Relaxed point defects in Bi2S3 (R-3m)

Each is one defect in a periodic cell, named by the atoms that it adds and removes. Nearby atoms may have rearranged, and its site needn't be the most stable one. Unless it was free, the lattice is the bulk crystal's, which may come from another functional.

One Bi vacancy (Bi23S36, net moment 1 μB), relaxed in r2SCANh:
59
Lattice="12.0766 0 0 2.0128 8.1345 9.7389 -6.0383 -5.8104 9.7389" pbc="T T T"
Bi 1.948 -1.136 1.907
S 6.028 1.088 3.266
S 2.033 1.178 3.267
S 10.034 1.173 3.279
S -2.057 -3.46 6.4
S 1.998 -3.475 6.405
S 6.014 -3.487 6.377
S 3.976 0.004 6.432
S 8.04 -0.042 6.408
S 10.103 3.358 6.428
S 5.927 3.52 6.422
S -0.019 -0.002 6.464
S 1.984 3.416 6.483
Bi 3.977 -4.673 7.831
Bi -4.064 -4.635 7.804
Bi -0.011 -4.585 7.808
Bi 6.031 -1.224 7.802
Bi 6.032 5.711 7.788
Bi 10.003 5.819 7.827
Bi -2.03 -1.176 7.876
Bi 2.018 -1.145 7.889
Bi -0.042 2.265 7.939
Bi 3.914 2.33 7.888
Bi 8.151 2.277 7.853
Bi 2.009 5.834 7.891
S -0.018 -2.474 9.631
S 4.003 -2.344 9.734
S 7.976 -2.33 9.702
S 9.893 1.198 9.664
S 7.95 4.64 9.684
S 4.027 4.672 9.724
S 10.047 8.062 9.656
S 14.063 8.125 9.727
S 2.099 1.137 9.761
S -0.031 4.61 9.801
S -2.048 -5.619 9.862
S 6.041 1.009 9.988
Bi -1.884 -3.57 11.519
Bi 2.019 -3.58 11.541
Bi 6.057 -3.442 11.611
Bi 3.929 0.123 11.619
Bi 7.889 0.112 11.612
Bi 8.054 6.887 11.615
Bi 12.062 6.962 11.639
Bi 10.129 3.44 11.682
Bi 1.839 3.471 11.701
Bi 5.964 3.569 11.661
S 6.009 -1.138 13.065
S 3.989 2.338 13.087
S 7.953 2.327 13.068
S -0.065 2.492 13.117
S 6.016 5.836 13.081
S 10.024 5.838 13.065
S 1.971 5.863 13.085
S 1.922 -1.444 13.247
S 0.004 -0.977 13.198
S 2.041 1.029 16.104
S -2.115 1.147 16.153
S 6.013 1.142 16.167
